Relaxed structures: amorphous Ge38Ga14Se48

A learned potential made each cell by melting and quenching, and DFT then relaxed it at 0 K.

A cell of the glass, with its volume free (14 Ga, 38 Ge and 48 Se atoms), relaxed in r2SCAN+rVV10:
100
Lattice="13.7186 0 0 0 13.7186 0 0 0 13.7186" pbc="T T T"
Se 11.09 6.113 0.011
Se 9.322 0.336 0.136
Ge 13.034 1.074 0.159
Se 13.512 3.382 0.212
Se 9.053 8.803 0.385
Ga 4.055 11.012 0.582
Se 8.71 3.306 0.729
Ge 5.137 7.331 0.703
Se 1.965 9.73 0.682
Se 1.796 6.061 0.908
Ge 7.998 10.809 1.1
Ge 7.554 7.158 1.544
Ga 4.642 1.01 1.578
Ge 9.434 5.413 1.586
Se 2.958 12.969 1.686
Se 3.222 2.879 2.144
Se 5.804 10.43 2.122
Ga 11.896 11.985 2.166
Se 11.995 0.769 2.348
Ge 3.734 6.34 2.562
Ga 7.732 2.673 2.82
Se 6.536 0.556 2.977
Se 12.052 7.87 2.986
Se 9.636 11.327 3.028
Se 6.499 4.754 3.069
Se 0.096 11.416 3.441
Ge 0.608 1.187 3.451
Ge 9.882 8.754 3.527
Se 0.312 3.698 3.557
Ge 7.395 8.534 3.598
Ge 10.328 4.842 3.884
Ge 4.186 4.25 4
Se 2.77 7.983 4.072
Se 9.565 2.547 4.329
Ge 6.749 6.502 4.862
Ge 12.444 4.481 5.121
Ga 12.452 8.242 5.357
Ge 12.996 10.637 5.549
Ga 5.977 0.375 5.567
Ge 2.125 5.115 5.552
Ge 9.112 6.119 5.614
Ge 4.515 7.665 5.717
Se 3.855 13.051 5.822
Ge 0.309 1.174 6.023
Se 10.105 8.336 6.124
Se 7.897 12.781 6.157
Ge 13.709 6.326 6.266
Se 11.249 12.102 6.285
Se 6.188 2.558 6.476
Ge 5.787 9.722 6.579
Se 12.051 2.582 6.735
Ge 8.661 2.303 6.789
Se 1.969 2.871 6.932
Se 1.241 10.994 6.861
Ge 6.274 5.27 7.3
Se 3.704 6.141 7.402
Se 9.142 4.76 7.549
Se 7.091 7.816 7.662
Ge 0.399 13.048 7.799
Ga 3.983 12.573 8.152
Ga 0.013 3.529 8.258
Se 4.113 10.114 8.495
Ga 7.64 13.024 8.482
Se 13.174 5.856 8.627
Ga 12.018 12.172 8.61
Se 5.578 0.208 9.425
Se 12.343 9.881 9.504
Se 7.85 10.737 9.459
Se 2.103 13.272 9.515
Ge 1.544 7.107 9.604
Se 8.921 0.898 9.673
Ge 2.706 2.126 9.793
Se 6.632 4.748 9.906
Ga 7.597 7 9.868
Se 0.193 2.25 10.266
Se 9.941 7.06 10.278
Ga 5.648 10.045 10.337
Ge 10.624 13.11 10.36
Ge 0.906 9.964 10.486
Se 2.594 5.095 10.721
Se 10.781 3.156 11.235
Ga 4.854 5.756 11.16
Ge 9.498 11.097 11.281
Se 6.092 7.99 11.496
Ge 12.956 4.275 11.703
Se 0.272 7.837 11.736
Ge 10.962 9.018 11.703
Ga 5.963 13.144 11.776
Se 4.235 11.415 11.878
Ge 9.381 5.293 12.131
Ge 11.073 0.883 12.294
Ge 2.845 1.746 12.313
Ge 0.685 11.215 12.795
Ge 8.07 12.324 12.831
Ge 2.629 7.771 12.861
Se 5.22 1.467 12.961
Se 5.204 4.969 13.426
Ge 1.522 13.581 13.484
Se 12.103 11.352 13.551
Ge 2.859 4.013 13.653

A cell of the glass, with its volume free (14 Ga, 38 Ge and 48 Se atoms), relaxed in r2SCAN+rVV10:
100
Lattice="13.6934 0 0 0 13.6934 0 0 0 13.6934" pbc="T T T"
Ge 10.007 3.588 0.108
Se 3.557 4.145 0.195
Ge 12.795 8.603 0.151
Ge 8.269 0.517 0.297
Ge 5.871 1.18 0.403
Ga 2.934 8.644 0.361
Ge 2.358 1.892 0.528
Ge 0.622 5.524 0.538
Se 9.489 6.471 0.523
Ga 6.292 10.957 0.816
Se 1.041 10.028 0.869
Ge 6.204 6.583 1.201
Se 11.103 10.245 1.232
Ge 5.722 3.574 1.259
Ga 13.122 1.702 1.529
Se 13.181 12.993 1.748
Ga 9.468 8.548 1.77
Se 3.021 12.752 1.779
Ge 5.358 12.999 1.858
Se 7.094 9.009 2.041
Ge 10.209 13.687 1.951
Se 10.912 2.469 2.144
Se 13.423 7.182 2.18
Se 3.927 7.395 2.163
Ge 2.495 4.993 2.313
Se 1.29 2.563 2.738
Se 7.428 5.777 3.368
Ge 11.546 5.888 3.409
Ge 12.287 9.635 3.429
Se 7.905 1.927 3.599
Se 4.507 3.268 3.569
Ge 6.419 0.048 3.928
Se 10.35 8.058 4.077
Ga 13.363 13.128 4.123
Se 7.999 11.971 4.253
Ge 6.604 3.773 4.527
Se 4.251 10.555 4.535
Ge 10.211 0.124 4.638
Ge 6.236 7.434 4.898
Se 11.588 11.605 5.04
Se 12.421 1.491 5.063
Se 1.866 13.47 5.1
Se 13.345 5.436 5.361
Ge 6.606 10.264 5.45
Se 3.919 6.419 5.729
Se 9.94 4.063 5.767
Se 5.16 0.5 5.942
Ga 3.333 8.774 6.038
Se 1.009 9.367 6.015
Ge 3.663 12.102 6.451
Ge 7.752 4.261 6.732
Ga 0.206 7.322 6.823
Ge 0.335 0.716 6.923
Ge 9.143 13.662 6.894
Se 1.865 2.805 6.958
Ga 11.626 5.093 7.069
Se 7.445 6.672 7.06
Ga 10.253 11.562 7.455
Ge 6.814 0.102 7.802
Se 11.587 7.453 7.811
Se 8.696 9.661 7.851
Ga 6.302 10.936 7.861
Ge 5.034 6.632 8.047
Se 4.477 9.083 8.165
Se 4.979 3.499 8.359
Se 10.284 1.354 8.519
Ge 7.259 2.535 8.479
Se 1.708 6.584 8.638
Ge 0.716 11.954 8.566
Ge 3.3 1.642 8.836
Ga 1.195 4.185 8.839
Se 12.109 10.833 8.829
Se 12.499 3.721 8.964
Se 5.83 11.624 10.118
Ge 12.245 7.445 10.152
Se 9.438 5.187 10.317
Ge 8.564 9.791 10.279
Se 0.24 13.641 10.335
Ge 4.415 4.912 10.423
Se 1.743 10.32 10.471
Ge 10.017 13.637 10.46
Ga 0.874 8.093 10.595
Se 2.363 3.144 10.65
Ge 8.049 3.058 10.814
Ge 11.816 5.107 10.834
Ga 8.026 12.169 10.839
Ge 12.007 12.171 11.017
Se 7.028 8.112 11.09
Se 10.614 8.754 11.356
Se 6.284 4.145 11.933
Ga 8.937 7.009 11.953
Se 4.678 0.397 12.148
Ge 9.607 1.655 12.198
Ge 0.764 11.775 12.377
Se 1.94 6.909 12.459
Se 13.567 2.204 12.893
Se 4.558 10.152 12.945
Ge 12.346 4.302 13.139
Ge 3.216 12.336 13.068
Se 8.262 11.824 13.263

A cell of the glass, with its volume free (14 Ga, 38 Ge and 48 Se atoms), relaxed in r2SCAN+rVV10:
100
Lattice="13.7684 0 0 0 13.7684 0 0 0 13.7684" pbc="T T T"
Ga 9.406 4.529 0.037
Se 6.938 0.486 0.299
Ge 12.815 4.701 0.38
Ga 0.345 8.606 0.526
Ga 2.266 11.458 0.502
Se 7.119 4.498 0.733
Se 1.796 2.724 1.089
Se 3.964 12.977 1.424
Se 0.483 6.421 1.643
Se 4.163 6.276 1.669
Se 10.835 5.099 1.78
Ge 6.12 9.334 1.837
Ga 6.727 2.463 1.89
Ge 10.313 1.158 2.144
Ga 9.969 10.905 2.056
Se 1.001 10.228 2.212
Ga 3.011 1.123 2.565
Ga 2.879 4.418 2.598
Se 7.675 7.533 2.765
Se 7.652 11.062 2.854
Se 11.162 9.061 2.995
Ge 13.115 13.143 3.168
Se 4.733 2.691 3.301
Ge 6.163 5.609 3.323
Ge 2.287 8.257 3.437
Se 10.58 12.804 3.363
Se 8.171 1.384 3.545
Se 12.29 1.883 3.608
Se 4.412 9.883 3.726
Ge 13.363 6.048 4.053
Se 1.695 0.535 4.417
Se 1.769 4.918 4.605
Ge 8.282 9.16 4.596
Se 8.602 4.923 4.997
Ga 12.233 9.796 5.023
Se 0.377 8.209 5.245
Se 13.171 12.029 5.441
Ge 8.935 2.633 5.5
Se 5.03 6.677 5.49
Ge 5.847 9.003 5.5
Se 5.315 13.502 5.693
Ge 11.322 1.849 5.872
Ge 3.004 13.203 6.142
Ge 9.772 7.424 6.341
Se 9.343 12.842 6.499
Ga 6.958 5.731 6.648
Se 12.309 4.049 6.735
Se 2.602 10.868 6.703
Se 10.916 9.511 7.081
Ge 11.691 13.327 7.241
Se 2.049 2.744 7.455
Ge 4.808 10.196 7.454
Ge 7.907 2.207 7.683
Se 6.036 3.809 7.916
Ge 10.823 5.679 7.942
Ge 5.655 12.517 7.875
Se 7.908 7.41 8.05
Ge 7.878 13.479 8.249
Ge 2.625 0.581 8.283
Ge 13.136 9.093 8.442
Ga 0.13 3.574 8.537
Se 0.805 5.96 8.703
Ge 9.427 3.838 8.929
Se 0.658 13.582 9.345
Ge 4.832 0.545 9.429
Se 4.413 6.738 9.391
Ge 12.425 6.888 9.585
Ge 4.16 9.245 9.686
Ge 7.324 4.57 9.993
Ge 1.702 9.286 9.958
Se 11.001 0.179 10.141
Se 12.445 10.973 10.071
Ga 2.49 5.404 10.36
Ge 10.858 2.543 10.464
Ge 8.73 13.219 10.572
Ge 1.067 11.639 10.682
Se 2.806 3.042 10.796
Se 13.104 3.144 10.773
Se 9.171 9.516 10.96
Ge 5.733 5.998 11.302
Se 4.117 12.83 11.28
Se 6.424 2.783 11.374
Ge 5.517 10.278 11.641
Se 9.569 6.038 11.874
Ga 11.28 10.233 11.993
Ge 8.087 1.321 12.084
Ge 12.126 6.241 12.059
Ge 1.857 8.615 12.358
Ge 8.216 11.425 12.374
Se 2.119 6.182 12.553
Se 6.377 7.879 12.604
Se 10.177 2.352 12.852
Se 0.502 12.288 12.942
Ge 3.589 2.826 13.081
Ge 8.813 8.18 13.089
Ga 4.535 0.507 13.159
Ga 4.484 5.099 13.299
Se 11.86 8.39 13.409
Se 3.786 9.73 13.444
Se 10.51 11.884 13.608

A cell of the glass, with its volume free (14 Ga, 38 Ge and 48 Se atoms), relaxed in r2SCAN+rVV10:
100
Lattice="13.7388 0 0 0 13.7388 0 0 0 13.7388" pbc="T T T"
Se 9.245 2.511 0.075
Ga 5.627 13.474 0.127
Ge 4.02 3.804 0.163
Se 3.25 13.328 0.323
Ge 8.509 4.92 0.365
Se 10.592 6.384 0.363
Ga 2.6 11.042 0.384
Se 12.045 0.444 0.647
Se 1.589 4.851 0.692
Ga 9.078 11.908 0.841
Se 0.127 10.706 0.894
Se 7.26 7.832 1.276
Ga 6.143 9.931 1.588
Se 10.412 10.02 1.772
Ge 3.094 7.435 1.909
Ge 10.396 1.656 2.14
Se 6.488 0.737 2.214
Ga 12.895 12.556 2.241
Ge 2.787 2.351 2.282
Se 3.767 9.865 2.251
Se 12.113 3.366 2.576
Se 4.862 3.89 2.6
Se 8.397 4.423 2.802
Ge 8.224 12.913 2.939
Se 0.93 0.184 3.124
Se 0.955 7.301 3.145
Ge 4.245 0.382 3.239
Ge 4.717 6.175 3.401
Ge 9.115 8.763 3.623
Se 7.163 10.786 3.67
Ga 10.567 4.598 4.001
Ge 7.249 6.435 3.954
Se 11.265 6.9 3.98
Se 11.406 13.046 4.294
Se 1.675 3.275 4.353
Se 0.258 10.692 4.603
Ge 13.306 1.771 4.661
Ge 9.113 0.356 4.971
Ge 4.188 12.386 4.991
Ge 1.037 8.455 5.206
Ga 1.74 12.613 5.161
Se 6.726 4.436 5.571
Ge 3.547 6.133 5.636
Se 4.759 0.997 5.675
Ga 11.919 11.279 5.847
Se 3.369 8.607 5.94
Se 10.039 9.797 5.902
Se 10.513 3.422 6.106
Ge 6.097 10.945 6.07
Ga 2.618 1.938 6.181
Ga 11.012 7.569 6.28
Ge 1.308 5.172 6.494
Se 7.587 12.888 6.649
Se 0.921 0.368 6.84
Ge 5.487 5.779 7.234
Ge 13.267 8.083 7.175
Ge 8.516 4.233 7.261
Se 7.218 7.708 7.256
Ge 9.342 6.504 7.717
Se 2.742 3.646 7.886
Se 12.235 12.036 8.061
Ga 2.804 8.441 8.393
Se 2.045 10.757 8.504
Se 0.986 6.801 8.576
Ge 13.448 10.094 8.632
Ge 8.163 1.648 8.746
Ge 8.535 11.572 8.735
Se 5.699 2.226 8.846
Ge 6.514 4.448 9.058
Ge 1.141 2.186 9.383
Se 12.893 3.673 9.371
Ga 6.39 8.444 9.475
Se 6.246 10.771 9.466
Se 3.867 13.37 9.702
Se 4.32 7.286 9.762
Ge 9.889 7.026 10.139
Se 9.163 3.596 10.287
Se 10.339 9.405 10.341
Se 8.217 13.51 10.442
Ge 10.726 0.067 10.618
Ga 2.369 11.929 10.814
Ge 12.653 9.533 10.929
Ga 4.33 1.552 10.957
Se 7.723 7.22 11.247
Se 2.528 3.246 11.259
Se 0.353 13.109 11.381
Ge 6.91 4.786 11.575
Ge 10.596 2.323 11.748
Ge 12.623 3.755 11.744
Ge 11.523 6.019 11.835
Se 13.388 7.515 11.931
Se 2.856 9.952 12.056
Ge 12.813 11.443 12.514
Se 6.035 1.717 12.581
Ge 10.712 12.723 12.899
Se 4.985 5.954 13.117
Ge 2.617 6.823 13.131
Ge 0.882 2.797 13.163
Se 6.835 11.336 13.45
Ge 9.281 8.622 13.657

A cell of the glass, with its volume free (14 Ga, 38 Ge and 48 Se atoms), relaxed in r2SCAN+rVV10:
100
Lattice="13.7309 0 0 0 13.7309 0 0 0 13.7309" pbc="T T T"
Se 7.89 11.919 0.453
Ge 8.725 0.711 0.723
Ga 3.02 8.822 0.742
Se 2.468 3.742 1.148
Ge 2.086 1.159 1.22
Ge 5.558 11.736 1.295
Se 5.502 6.111 1.491
Se 9.006 8.103 1.54
Se 5.203 9.384 1.487
Ga 8.008 5.89 1.553
Se 6.086 2.229 1.76
Ge 10.255 3.551 1.874
Se 11.983 5.362 2.008
Ga 13.389 12.363 2.065
Se 1.794 7.267 2.234
Se 13.477 1.034 2.258
Ga 13.332 8.5 2.255
Ga 4.566 4.055 2.408
Se 11.174 11.442 2.405
Ge 9.82 13.448 2.914
Ge 11.092 7.382 3.031
Se 1.002 10.596 2.977
Se 8.437 4.474 3.436
Se 2.967 0.766 3.54
Ge 6.066 12.329 3.594
Ge 5.429 0.948 3.754
Se 10.849 1.353 4.439
Se 0.431 3.858 4.574
Ge 8.331 12.356 4.603
Ge 13.334 1.239 4.823
Se 4.437 4.148 4.839
Se 4.312 11.189 4.753
Ge 10.029 6.006 4.992
Se 8.92 10.067 5.007
Ga 2.496 2.685 5.084
Ga 0.223 10.335 5.261
Ge 6.402 2.452 5.519
Ge 3.084 7.03 5.787
Ge 6.489 8.798 5.927
Se 12.371 8.659 5.963
Se 13.481 12.469 6.164
Se 2.09 9.312 6.442
Se 8.094 0 6.552
Ge 8.311 7.151 6.619
Ge 4.95 12.134 6.816
Ge 4.892 0.914 6.871
Ga 13.625 4.461 6.874
Ga 10.522 10.053 6.897
Ge 10.347 1.007 6.995
Se 2.485 1.243 6.992
Se 11.481 5.472 7.077
Ge 11.389 12.381 7.39
Se 2.008 5.451 7.546
Se 7.467 5.109 7.6
Se 4.739 7.592 7.664
Se 6.637 10.613 7.795
Ge 0.183 8.839 8.078
Se 9.515 8.408 8.423
Se 3.203 11.666 8.423
Ge 4.159 3.556 8.53
Se 13.248 2.733 8.62
Se 5.609 1.254 9.145
Ge 5.655 5.665 9.131
Ge 11.65 7.016 9.065
Ge 1.82 7.266 9.336
Ge 4.774 9.697 9.341
Se 12.491 12.698 9.619
Se 9.482 1.661 9.755
Ge 12.866 10.172 10.045
Ga 4.011 13.364 10.015
Ga 11.263 3.203 10.169
Se 10.115 5.36 10.259
Se 8.861 11.64 10.512
Ge 0.545 3.764 10.607
Ge 2.854 2.99 10.663
Se 0.08 6.1 10.679
Se 1.544 10.185 10.83
Ga 10.439 13.461 10.766
Se 2.169 0.712 11.047
Ge 6.989 5.957 11.259
Se 5.009 11.786 11.642
Se 7.213 8.325 11.729
Ge 10.562 10.05 11.737
Ga 7.233 12.683 11.957
Se 7.072 1.363 12.076
Se 12.702 2.825 12.093
Se 3.074 7.229 12.544
Ge 10.799 5.928 12.649
Ge 9.382 8.08 12.736
Ge 3.865 3.526 12.836
Ge 4.998 5.719 12.813
Se 10.837 0.211 13.15
Ge 1.229 10.057 13.18
Ge 5.045 1.391 13.383
Se 0.071 12.173 13.404
Se 8.896 4.481 13.534
Se 13.127 8.479 13.456
Ga 11.278 11.54 13.584
Ge 3.771 12.903 13.605
Ge 0.862 6.258 13.677

A cell of the glass, with its volume free (14 Ga, 38 Ge and 48 Se atoms), relaxed in r2SCAN+rVV10:
100
Lattice="13.7901 0 0 0 13.7901 0 0 0 13.7901" pbc="T T T"
Se 1.853 10.546 0.084
Ga 9.883 12.54 0.175
Se 10.115 10.178 0.325
Ge 9.986 5.702 0.391
Ge 12.641 10.824 0.429
Se 4.308 7.12 0.783
Ga 6.108 11.565 0.867
Se 12.014 13.356 1.044
Se 1.148 5.123 1.078
Se 7.939 13.283 1.357
Ga 6.648 7.515 1.49
Ga 1.609 2.73 1.637
Se 11.746 7.105 1.585
Se 4.101 3.03 1.841
Se 4.465 13.023 1.794
Se 11.579 3.149 2.028
Ga 2.689 11.43 2.113
Ga 3.351 5.363 2.168
Se 6.701 9.768 2.376
Ga 12.937 5.211 2.503
Se 7.828 2.817 2.59
Ge 9.532 4.621 2.656
Se 13.187 9.869 2.787
Se 1.212 13.196 3.124
Ge 10.716 8.827 3.425
Ge 11.445 13.292 3.408
Se 6.986 6.27 3.497
Se 2.951 9.602 3.598
Ge 8.966 13.084 3.617
Ge 0.644 2.687 3.994
Ge 12.063 1.828 4.112
Ge 1.18 7.191 4.186
Ge 13.286 11.759 4.24
Ge 6.043 3.763 4.269
Ge 9.314 6.733 4.384
Se 3.3 5.86 4.541
Ge 5.203 9.955 4.467
Ge 5.302 12.789 4.547
Ge 8.371 1.492 4.6
Se 13.566 4.923 4.803
Se 8.575 11.078 4.828
Ge 2.843 13.646 4.901
Se 6.093 1.364 5.315
Ge 5.116 7.527 5.463
Se 2.336 2.133 5.561
Se 11.913 8.352 5.599
Ge 10.364 2.412 5.846
Ge 9.749 4.823 6.075
Se 8.112 8.174 6.229
Se 7.445 4.109 6.452
Ge 1.214 8.462 6.465
Ge 0.269 10.819 6.483
Se 2.123 12.468 6.927
Ga 8.267 11.719 7.099
Se 3.548 8.821 7.241
Ge 4.771 12.659 7.157
Ga 10.258 8.445 7.325
Ge 6.624 6.461 7.353
Se 8.041 0.139 7.923
Ga 10.132 1.374 8.155
Se 6.209 10.921 8.268
Se 12.666 4.093 8.445
Se 2.57 5.411 8.409
Se 10.058 10.665 8.371
Ge 10.36 5.028 8.555
Se 0.062 8.199 8.6
Ge 12.445 11.441 8.617
Se 12.195 0.193 8.785
Se 5.29 2.546 8.786
Se 1.531 1.93 9.179
Ga 3.741 7.479 9.243
Ge 4.92 0.181 9.294
Ga 0.264 5.958 9.336
Se 10.244 7.243 9.38
Ga 3.252 3.51 9.705
Se 6.146 7.8 9.684
Ge 9.295 3.104 9.767
Ge 6.99 12.647 10.07
Ge 2.768 0.305 10.393
Se 2.208 11.756 10.366
Ge 6.891 3.682 10.475
Ge 13.163 3.06 10.864
Ge 6.906 6.129 11.329
Se 12.539 10.92 11.255
Se 2.836 7.817 11.412
Ge 12.222 13.491 11.362
Ge 10.039 10.485 11.464
Se 9.7 13.106 11.628
Ge 10.824 5.352 11.675
Se 13.427 5.567 11.685
Se 10.607 2.821 11.811
Se 3.184 4.17 12.09
Ge 4.489 6.297 12.228
Se 5.549 10.957 12.41
Ge 3.277 11.879 12.529
Se 6.909 2.472 12.592
Ge 3.142 0.596 12.788
Ga 4.627 2.505 13.225
Se 1.013 1.265 13.622
Se 8.291 7.372 13.579
